Relaxed structures from a DFT study of the reaction O-H* + BMe3 → O-BMe2* + CH4 (first ligand exchange) on α-cristobalite SiO2(101) with 4.9 single silanols per nm²

They can include metastable forms, forms that only their symmetry keeps from distorting, and reference structures, such as a clean host or a free molecule. Many lattices were held, and may come from another functional. Learned potentials proposed many of the starting structures, and made any amorphous part.

A slab (1 B, 2 C, 21 H, 64 O and 32 Si atoms), relaxed in r2SCAN+rVV10 with the first 40 atoms held:
120
Lattice="12.8567 0 0 -2.0524 12.6918 0 0 0 25" pbc="T T F"
H 7.08 2.814 6
H 3.353 5.987 6
H -0.375 9.16 6
H 8.755 12.333 6
H 1.73 0.184 6.474
H 10.859 3.357 6.474
H 7.132 6.53 6.474
H 3.405 9.703 6.474
O 5.86 1.102 7.332
O 2.133 4.275 7.332
O 11.262 7.448 7.332
O 7.535 10.621 7.332
Si 6.589 2.542 7.355
Si 2.862 5.715 7.355
Si -0.866 8.888 7.355
Si 8.264 12.061 7.355
Si 2.254 0.295 7.843
O 9.267 0.518 7.774
Si 11.383 3.467 7.843
O 5.539 3.691 7.774
Si 7.656 6.64 7.843
O 1.812 6.864 7.774
Si 3.929 9.813 7.843
O 10.941 10.037 7.774
O 0 2.816 7.898
O 9.129 5.989 7.898
O 5.402 9.162 7.898
O 1.675 12.335 7.898
Si 5.232 0.017 8.345
O 2.383 1.84 8.29
Si 1.505 3.19 8.345
O 11.512 5.013 8.29
Si 10.634 6.363 8.345
O 7.785 8.186 8.29
Si 6.907 9.536 8.345
O 4.058 11.358 8.29
O 7.806 2.577 8.414
O 4.078 5.75 8.414
O 0.351 8.923 8.414
O 9.481 12.096 8.414
Si 10.774 11.238 8.848
Si 9.108 1.72 8.854
O 10.409 2.677 8.865
Si 5.379 4.893 8.854
O 6.682 5.847 8.865
Si 1.65 8.065 8.855
O 2.953 9.02 8.867
O -0.772 12.186 8.869
O 5.257 0.624 9.842
O 1.535 3.826 9.826
O 10.672 7.008 9.821
O 6.929 10.177 9.824
O 10.513 10.668 10.337
O 8.931 1.156 10.357
O 5.188 4.33 10.358
O 1.452 7.5 10.357
O 0.126 2.109 11.228
O 9.22 5.315 11.203
O 5.473 8.503 11.225
Si 4.617 0.38 11.303
Si 0.874 3.547 11.265
Si 9.997 6.736 11.254
Si 6.263 9.921 11.266
O 1.757 11.665 11.29
O 3.607 1.6 11.632
O -0.17 4.731 11.608
O 8.965 7.929 11.591
O 5.25 11.125 11.617
Si 9.409 1.361 11.893
Si 5.67 4.537 11.892
Si 1.92 7.68 11.898
Si 11.031 10.827 11.859
O -0.354 10.18 11.978
O 10.884 0.752 12.135
O 7.145 3.929 12.126
O 3.401 7.088 12.125
O 9.525 2.926 12.286
O 5.78 6.1 12.286
O 2.01 9.237 12.33
O -1.673 12.379 12.29
O 5.772 0.388 12.432
Si 12.438 1.091 12.377
O 2.034 3.583 12.393
Si 8.692 4.304 12.363
O 11.154 6.745 12.386
Si 4.943 7.479 12.372
O 7.429 9.92 12.388
Si 1.155 10.606 12.356
Si -0.393 5.865 12.746
Si 8.736 9.041 12.748
O 8.357 0.583 12.833
Si 3.364 2.737 12.76
O 4.628 3.743 12.842
O 0.884 6.855 12.831
O 10.015 10.032 12.838
Si 5.063 12.238 12.788
O -0.175 1.792 13.831
O 8.91 5.035 13.808
O 5.136 8.194 13.826
O 1.266 11.325 13.812
H 0.739 1.771 14.152
O 3.009 2.047 14.192
H 9.808 4.978 14.168
O -0.746 5.151 14.167
H 8.675 7.377 14.242
H 6.038 8.19 14.179
O 8.398 8.299 14.157
H 4.835 10.568 14.249
O 4.911 11.53 14.234
H -0.406 4.258 14.306
H -0.149 9.02 14.429
H 3.517 1.269 14.451
B 0.913 10.915 15.082
C 0.142 9.573 15.325
H 0.751 8.907 15.95
H -0.763 9.766 15.913
H 2.311 12.302 16.102
C 1.307 11.888 16.247
H 2.664 0.048 16.262
H 1.258 11.434 17.238

A slab (1 B, 2 C, 21 H, 64 O and 32 Si atoms), relaxed in r2SCAN+rVV10 with the first 40 atoms held:
120
Lattice="12.8567 0 0 -2.0524 12.6918 0 0 0 25" pbc="T T F"
H 7.08 2.814 6
H 3.353 5.987 6
H -0.375 9.16 6
H 8.755 12.333 6
H 1.73 0.184 6.474
H 10.859 3.357 6.474
H 7.132 6.53 6.474
H 3.405 9.703 6.474
O 5.86 1.102 7.332
O 2.133 4.275 7.332
O 11.262 7.448 7.332
O 7.535 10.621 7.332
Si 6.589 2.542 7.355
Si 2.862 5.715 7.355
Si -0.866 8.888 7.355
Si 8.264 12.061 7.355
Si 2.254 0.295 7.843
O 9.267 0.518 7.774
Si 11.383 3.467 7.843
O 5.539 3.691 7.774
Si 7.656 6.64 7.843
O 1.812 6.864 7.774
Si 3.929 9.813 7.843
O 10.941 10.037 7.774
O 0 2.816 7.898
O 9.129 5.989 7.898
O 5.402 9.162 7.898
O 1.675 12.335 7.898
Si 5.232 0.017 8.345
O 2.383 1.84 8.29
Si 1.505 3.19 8.345
O 11.512 5.013 8.29
Si 10.634 6.363 8.345
O 7.785 8.186 8.29
Si 6.907 9.536 8.345
O 4.058 11.358 8.29
O 7.806 2.577 8.414
O 4.078 5.75 8.414
O 0.351 8.923 8.414
O 9.481 12.096 8.414
Si 10.775 11.238 8.848
Si 9.108 1.72 8.853
O 10.409 2.677 8.865
Si 5.379 4.893 8.854
O 6.682 5.848 8.865
Si 1.65 8.066 8.854
O 2.954 9.02 8.867
O -0.772 12.187 8.869
O 5.253 0.624 9.843
O 1.532 3.829 9.825
O 10.671 7.01 9.819
O 6.928 10.177 9.824
O 10.519 10.663 10.335
O 8.935 1.152 10.355
O 5.192 4.328 10.358
O 1.448 7.498 10.355
O 0.126 2.115 11.232
O 9.217 5.321 11.205
O 5.474 8.505 11.229
Si 4.616 0.381 11.305
Si 0.874 3.553 11.266
Si 9.995 6.742 11.253
Si 6.262 9.923 11.267
O 1.756 11.665 11.295
O 3.605 1.599 11.638
O -0.168 4.738 11.612
O 8.965 7.936 11.59
O 5.249 11.128 11.617
Si 9.415 1.361 11.89
Si 5.674 4.535 11.893
Si 1.922 7.679 11.893
Si 11.036 10.828 11.857
O -0.352 10.176 11.99
O 10.888 0.75 12.136
O 7.149 3.929 12.131
O 3.402 7.081 12.115
O 9.532 2.927 12.273
O 5.783 6.1 12.284
O 2.018 9.235 12.324
O -1.666 12.381 12.279
O 5.775 0.392 12.431
Si 12.443 1.09 12.377
O 2.037 3.589 12.391
Si 8.697 4.304 12.363
O 11.153 6.753 12.383
Si 4.942 7.476 12.371
O 7.427 9.925 12.389
Si 1.16 10.603 12.36
Si -0.394 5.875 12.746
Si 8.736 9.048 12.748
O 8.36 0.588 12.831
Si 3.364 2.741 12.762
O 4.632 3.742 12.842
O 0.886 6.861 12.832
O 10.015 10.04 12.836
Si 5.067 12.243 12.787
O -0.168 1.781 13.835
O 8.924 5.026 13.811
O 5.123 8.186 13.828
O 1.279 11.31 13.819
H 0.749 1.765 14.15
O 2.997 2.062 14.197
H 9.826 4.974 14.16
O -0.757 5.168 14.168
H 6.023 8.192 14.184
O 8.401 8.311 14.159
O 4.926 11.541 14.237
H -0.387 4.293 14.335
H 8.693 7.395 14.257
H 4.804 10.585 14.257
H 3.516 1.304 14.489
H -0.904 9.71 14.811
H 0.563 8.767 14.867
B 0.903 10.944 15.097
C 0.067 9.636 15.318
H 2.24 12.476 16.017
C 1.317 11.931 16.241
H -0.123 9.41 16.368
H 0.517 12.677 16.369
H 1.427 11.446 17.214

A slab (1 B, 2 C, 21 H, 64 O and 32 Si atoms), relaxed in r2SCAN+rVV10 with the first 40 atoms held:
120
Lattice="12.8567 0 0 -2.0524 12.6918 0 0 0 25" pbc="T T F"
H 7.08 2.814 6
H 3.353 5.987 6
H -0.375 9.16 6
H 8.755 12.333 6
H 1.73 0.184 6.474
H 10.859 3.357 6.474
H 7.132 6.53 6.474
H 3.405 9.703 6.474
O 5.86 1.102 7.332
O 2.133 4.275 7.332
O 11.262 7.448 7.332
O 7.535 10.621 7.332
Si 6.589 2.542 7.355
Si 2.862 5.715 7.355
Si -0.866 8.888 7.355
Si 8.264 12.061 7.355
Si 2.254 0.294 7.843
O 9.266 0.518 7.774
Si 11.383 3.467 7.843
O 5.539 3.691 7.774
Si 7.656 6.64 7.843
O 1.812 6.864 7.774
Si 3.929 9.813 7.843
O 10.942 10.037 7.774
O 0 2.816 7.898
O 9.129 5.989 7.898
O 5.402 9.162 7.898
O 1.675 12.335 7.898
Si 5.232 0.017 8.345
O 2.383 1.84 8.29
Si 1.505 3.19 8.345
O 11.512 5.013 8.29
Si 10.634 6.363 8.345
O 7.785 8.186 8.29
Si 6.907 9.536 8.345
O 4.058 11.358 8.29
O 7.806 2.577 8.414
O 4.078 5.75 8.414
O 0.351 8.923 8.414
O 9.48 12.096 8.414
Si 9.108 1.72 8.854
O 10.409 2.676 8.865
Si 5.379 4.894 8.854
O 6.682 5.848 8.866
Si 1.651 8.065 8.853
O 2.953 9.021 8.867
Si 10.776 11.238 8.851
O -0.773 12.189 8.867
O 5.245 0.634 9.84
O 1.526 3.833 9.823
O 10.663 7.01 9.821
O 6.934 10.179 9.822
O 1.459 7.483 10.349
O 10.541 10.663 10.342
O 8.927 1.151 10.355
O 5.19 4.332 10.358
O 0.094 2.145 11.237
O 9.201 5.336 11.215
O 5.449 8.523 11.218
Si 4.59 0.406 11.298
Si 0.856 3.575 11.262
Si 9.981 6.755 11.254
Si 6.248 9.935 11.255
O 1.713 11.701 11.279
O 3.597 1.637 11.632
O -0.176 4.774 11.596
O 8.954 7.955 11.585
O 5.238 11.148 11.584
Si 9.396 1.365 11.892
Si 5.666 4.552 11.893
Si 1.92 7.695 11.888
Si 11.031 10.848 11.873
O 10.869 0.758 12.147
O 7.136 3.94 12.143
O 3.396 7.098 12.147
O -0.359 10.203 12.055
O 9.512 2.932 12.272
O 5.782 6.119 12.27
O 2.025 9.263 12.263
O -1.682 12.407 12.27
O 5.749 0.403 12.427
Si 12.422 1.112 12.38
O 2.017 3.616 12.387
Si 8.685 4.313 12.371
O 11.136 6.772 12.388
Si 4.94 7.493 12.37
O 7.401 9.936 12.39
Si 1.167 10.626 12.363
Si -0.403 5.9 12.74
Si 8.718 9.067 12.742
O 8.336 0.587 12.828
Si 3.347 2.773 12.761
O 4.613 3.776 12.845
O 0.869 6.898 12.828
O 9.989 10.065 12.834
Si 5.038 12.247 12.764
O -0.189 1.801 13.838
O 8.918 5.026 13.821
O 5.164 8.207 13.823
O 1.331 11.328 13.814
H 0.725 1.773 14.16
O 2.972 2.103 14.196
H 9.822 4.974 14.165
O -0.756 5.182 14.16
H 6.071 8.171 14.165
O 8.37 8.326 14.151
H 4.981 10.552 14.217
O 4.838 11.506 14.191
H -0.376 4.311 14.324
H 8.699 7.425 14.269
H 3.509 1.375 14.529
H 1.21 8.791 14.963
H 2.923 9.12 15.09
B 1.748 10.962 15.078
C 1.937 9.452 15.446
H 4.8 0.143 15.642
C 2 12.153 16.069
H 3.127 0.034 16.219
H 1.918 9.271 16.522
H 2.363 11.856 17.054

A slab (1 B, 2 C, 21 H, 64 O and 32 Si atoms), relaxed in r2SCAN+rVV10 with the first 40 atoms held:
120
Lattice="12.8567 0 0 -2.0524 12.6918 0 0 0 25" pbc="T T F"
H 7.08 2.814 6
H 3.353 5.987 6
H -0.375 9.16 6
H 8.755 12.333 6
H 1.73 0.184 6.474
H 10.859 3.357 6.474
H 7.132 6.53 6.474
H 3.405 9.703 6.474
O 5.86 1.102 7.332
O 2.133 4.275 7.332
O 11.262 7.448 7.332
O 7.535 10.621 7.332
Si 6.589 2.542 7.355
Si 2.862 5.715 7.355
Si -0.866 8.888 7.355
Si 8.264 12.061 7.355
Si 2.254 0.294 7.843
O 9.266 0.518 7.774
Si 11.383 3.467 7.843
O 5.539 3.691 7.774
Si 7.656 6.64 7.843
O 1.812 6.864 7.774
Si 3.929 9.813 7.843
O 10.942 10.037 7.774
O 0 2.816 7.898
O 9.129 5.989 7.898
O 5.402 9.162 7.898
O 1.675 12.335 7.898
Si 5.232 0.017 8.345
O 2.383 1.84 8.29
Si 1.505 3.19 8.345
O 11.512 5.013 8.29
Si 10.634 6.363 8.345
O 7.785 8.186 8.29
Si 6.907 9.536 8.345
O 4.058 11.358 8.29
O 7.806 2.577 8.414
O 4.078 5.75 8.414
O 0.351 8.923 8.414
O 9.48 12.096 8.414
Si 10.775 11.238 8.849
Si 9.108 1.72 8.854
O 10.409 2.677 8.865
Si 5.379 4.893 8.854
O 6.681 5.848 8.865
Si 1.65 8.066 8.854
O 2.954 9.02 8.868
O -0.772 12.187 8.869
O 5.253 0.627 9.842
O 1.533 3.831 9.824
O 10.673 7.013 9.818
O 6.926 10.178 9.824
O 10.518 10.665 10.336
O 8.937 1.151 10.355
O 5.192 4.327 10.357
O 1.45 7.496 10.354
O 0.134 2.113 11.233
O 9.223 5.323 11.204
O 5.478 8.506 11.233
Si 4.62 0.383 11.306
Si 0.877 3.553 11.266
Si 9.999 6.744 11.252
Si 6.265 9.924 11.27
O 1.764 11.665 11.294
O 3.607 1.598 11.644
O -0.168 4.736 11.612
O 8.967 7.936 11.592
O 5.251 11.128 11.623
Si 9.42 1.363 11.889
Si 5.68 4.536 11.89
Si 1.927 7.678 11.892
Si 11.039 10.826 11.857
O -0.347 10.176 11.98
O 10.894 0.751 12.136
O 7.155 3.928 12.125
O 3.407 7.079 12.112
O 9.539 2.929 12.272
O 5.789 6.099 12.281
O 2.022 9.235 12.319
O -1.661 12.379 12.282
O 5.782 0.395 12.429
Si 12.448 1.089 12.378
O 2.042 3.594 12.387
Si 8.702 4.304 12.361
O 11.159 6.757 12.381
Si 4.946 7.475 12.372
O 7.434 9.928 12.388
Si 1.164 10.601 12.355
Si -0.391 5.875 12.745
Si 8.74 9.049 12.749
O 8.366 0.591 12.832
Si 3.369 2.746 12.762
O 4.639 3.743 12.841
O 0.89 6.86 12.831
O 10.02 10.039 12.838
Si 5.072 12.247 12.79
O -0.162 1.781 13.835
O 8.925 5.027 13.809
O 5.122 8.179 13.832
O 1.279 11.309 13.814
H 0.756 1.771 14.148
O 2.996 2.08 14.202
H 9.826 4.974 14.161
O -0.757 5.171 14.168
H 6.023 8.197 14.186
O 8.403 8.312 14.16
O 4.937 11.554 14.244
H -0.384 4.298 14.34
H 8.688 7.395 14.256
H 4.779 10.603 14.27
H 3.541 1.353 14.523
H 0.091 8.903 14.558
H -1.135 10.012 15.139
B 0.817 10.974 15.07
C -0.087 9.71 15.277
H 2.163 12.438 16.068
H 2.491 0.102 16.215
C 1.178 11.98 16.217
H -0.02 9.301 16.287
H 1.146 11.544 17.217
